Relaxed crystal structures

YCu6Au6 (Immm), relaxed in r2SCAN:
{"group": "Immm", "cell": {"a": 5.116, "b": 8.906, "c": 8.899}, "sites": [["Y", "2a", 0, 0, 0], ["Cu", "4j", 0.5, 0, 0.2377], ["Cu", "8k", 0.25, 0.25, 0.25], ["Au", "4g", 0, 0.3415, 0], ["Au", "4h", 0, 0.3156, 0.5], ["Au", "4i", 0, 0, 0.3352]]}

YPtAu2 (Pmmn), relaxed in r2SCAN:
{"group": "Pmmn", "origin": 2, "cell": {"a": 4.996, "b": 5.654, "c": 5.343}, "sites": [["Y", "2a", 0.25, 0.25, 0.6385], ["Pt", "2b", 0.25, 0.75, 0.6694], ["Au", "4e", 0.25, -0.0033, 0.1511]]}

YPt2Cu6Au4 (Immm), relaxed in r2SCAN:
{"group": "Immm", "cell": {"a": 5.084, "b": 8.693, "c": 8.872}, "sites": [["Y", "2a", 0, 0, 0], ["Cu", "4j", 0.5, 0, 0.2328], ["Cu", "8k", 0.25, 0.25, 0.25], ["Au", "4g", 0, 0.3407, 0], ["Pt", "4h", 0, 0.3162, 0.5], ["Au", "4i", 0, 0, 0.3423]]}

YPd2Cu6Au4 (Immm), relaxed in r2SCAN:
{"group": "Immm", "cell": {"a": 5.064, "b": 8.684, "c": 8.908}, "sites": [["Y", "2a", 0, 0, 0], ["Cu", "4j", 0.5, 0, 0.2351], ["Cu", "8k", 0.25, 0.25, 0.25], ["Au", "4g", 0, 0.3392, 0], ["Pd", "4h", 0, 0.3174, 0.5], ["Au", "4i", 0, 0, 0.3415]]}

YPd4Cu6Au2 (Immm), relaxed in r2SCAN:
{"group": "Immm", "cell": {"a": 5.002, "b": 8.56, "c": 8.873}, "sites": [["Y", "2a", 0, 0, 0], ["Cu", "4j", 0.5, 0, 0.2365], ["Cu", "8k", 0.25, 0.25, 0.25], ["Pd", "4g", 0, 0.341, 0], ["Pd", "4h", 0, 0.3141, 0.5], ["Au", "4i", 0, 0, 0.3456]]}

YPt4Cu6Au2 (Immm), relaxed in r2SCAN:
{"group": "Immm", "cell": {"a": 5.069, "b": 8.57, "c": 8.808}, "sites": [["Y", "2a", 0, 0, 0], ["Cu", "4j", 0.5, 0, 0.238], ["Cu", "8k", 0.25, 0.25, 0.25], ["Pt", "4g", 0, 0.3384, 0], ["Pt", "4h", 0, 0.3141, 0.5], ["Au", "4i", 0, 0, 0.3455]]}

YPt2Cu7Au3 (Imm2), relaxed in r2SCAN:
{"group": "Imm2", "cell": {"a": 5.048, "b": 8.586, "c": 8.835}, "sites": [["Y", "2a", 0, 0, 0], ["Cu", "2b", 0, 0.5, 0.2676], ["Cu", "2b", 0, 0.5, 0.7321], ["Cu", "8e", 0.2548, 0.2558, 0.2507], ["Au", "4d", 0, 0.3419, 0.0025], ["Pt", "4d", 0, 0.3109, 0.501], ["Au", "2a", 0, 0, 0.3511], ["Cu", "2a", 0, 0, 0.6487]]}

Y2PdAu3 (P4mm), relaxed in LDA:
{"group": "P4mm", "cell": {"a": 3.618, "c": 8.803}, "sites": [["Y", "1a", 0, 0, 0], ["Y", "1b", 0.5, 0.5, 0.4912], ["Pd", "1a", 0, 0, 0.3299], ["Au", "1a", 0, 0, 0.6605], ["Au", "1b", 0.5, 0.5, 0.8294], ["Au", "1b", 0.5, 0.5, 0.1651]]}

YPt3Cu6Au3 (Imm2), relaxed in LDA:
{"group": "Imm2", "cell": {"a": 4.965, "b": 8.507, "c": 8.737}, "sites": [["Y", "2a", 0, 0, 0], ["Cu", "2b", 0, 0.5, 0.2811], ["Cu", "2b", 0, 0.5, 0.7411], ["Cu", "8e", 0.2519, 0.2519, 0.2625], ["Au", "4d", 0, 0.3424, 0.0134], ["Pt", "4d", 0, 0.308, 0.5128], ["Au", "2a", 0, 0, 0.3524], ["Pt", "2a", 0, 0, 0.6662]]}

YPt3Cu6Au3 (Imm2), relaxed in r2SCAN:
{"group": "Imm2", "cell": {"a": 5.039, "b": 8.66, "c": 8.871}, "sites": [["Y", "2a", 0, 0, 0], ["Cu", "2b", 0, 0.5, 0.2812], ["Cu", "2b", 0, 0.5, 0.7411], ["Cu", "8e", 0.2521, 0.2521, 0.2628], ["Au", "4d", 0, 0.3425, 0.0136], ["Pt", "4d", 0, 0.3097, 0.5133], ["Au", "2a", 0, 0, 0.3523], ["Pt", "2a", 0, 0, 0.6694]]}

YPd4Cu6Au2 (Immm), relaxed in r2SCAN:
{"group": "Immm", "cell": {"a": 4.964, "b": 8.713, "c": 8.801}, "sites": [["Y", "2a", 0, 0, 0], ["Cu", "4j", 0.5, 0, 0.2346], ["Cu", "8k", 0.25, 0.25, 0.25], ["Au", "4g", 0, 0.343, 0], ["Pd", "4h", 0, 0.314, 0.5], ["Pd", "4i", 0, 0, 0.3448]]}

YPd4Cu6Au2 (Cm), relaxed in r2SCAN:
{"group": "Im", "cell": {"a": 8.832, "b": 4.981, "c": 8.644, "beta": 90.15}, "sites": [["Y", "2a", 0, 0, 0], ["Cu", "2a", 0.2705, 0, 0.5066], ["Cu", "2a", 0.7413, 0, 0.5061], ["Cu", "4b", 0.2577, 0.2523, 0.2578], ["Cu", "4b", 0.7562, 0.25, 0.2553], ["Au", "2a", 0.0085, 0, 0.3496], ["Pd", "2a", 0.0076, 0, 0.6654], ["Pd", "2a", 0.5073, 0, 0.3176], ["Pd", "2a", 0.5069, 0, 0.6899], ["Au", "2a", 0.3525, 0, 0.0087], ["Pd", "2a", 0.6624, 0, 0.0073]]}
